Relaxed crystal structures

SnCl2 (Pnma), relaxed in r2SCAN:
{"group": "Pnma", "cell": {"a": 8.063, "b": 4.284, "c": 9.684}, "sites": [["Sn", "4c", 0.2274, 0.25, 0.06], ["Cl", "4c", 0.0202, 0.25, 0.854], ["Cl", "4c", 0.1452, 0.25, 0.4192]]}

SnICl (Pnma), relaxed in r2SCAN+rVV10:
{"group": "Pnma", "cell": {"a": 8.119, "b": 4.511, "c": 9.949}, "sites": [["Sn", "4c", 0.2517, 0.25, 0.0734], ["I", "4c", 0.0297, 0.25, 0.8283], ["Cl", "4c", 0.1373, 0.25, 0.439]]}

GeICl (Pnma), relaxed in r2SCAN+rVV10:
{"group": "Pnma", "cell": {"a": 8.578, "b": 4.091, "c": 10.33}, "sites": [["Ge", "4c", 0.0917, 0.25, 0.1558], ["Cl", "4c", 0.8509, 0.25, 0.0516], ["I", "4c", 0.5118, 0.25, 0.8271]]}

GeCl2 (Pnma), relaxed in r2SCAN:
{"group": "Pnma", "cell": {"a": 8.563, "b": 3.775, "c": 9.894}, "sites": [["Ge", "4c", 0.0759, 0.25, 0.1725], ["Cl", "4c", 0.8406, 0.25, 0.0561], ["Cl", "4c", 0.5204, 0.25, 0.8175]]}

GeBrCl (Pnma), relaxed in r2SCAN+rVV10:
{"group": "Pnma", "cell": {"a": 8.889, "b": 3.876, "c": 9.261}, "sites": [["Ge", "4c", 0.1999, 0.25, 0.0522], ["Br", "4c", 0.0361, 0.25, 0.8316], ["Cl", "4c", 0.1572, 0.25, 0.4433]]}

GeBr2 (Pnma), relaxed in r2SCAN:
{"group": "Pnma", "cell": {"a": 9.895, "b": 3.976, "c": 9.694}, "sites": [["Ge", "4c", 0.1793, 0.25, 0.046], ["Br", "4c", 0.033, 0.25, 0.8369], ["Br", "4c", 0.1703, 0.25, 0.4449]]}

GeBrCl (Pnma), relaxed in r2SCAN+rVV10:
{"group": "Pnma", "cell": {"a": 8.651, "b": 3.813, "c": 9.868}, "sites": [["Ge", "4c", 0.0798, 0.25, 0.1766], ["Br", "4c", 0.8274, 0.25, 0.0512], ["Cl", "4c", 0.5196, 0.25, 0.82]]}
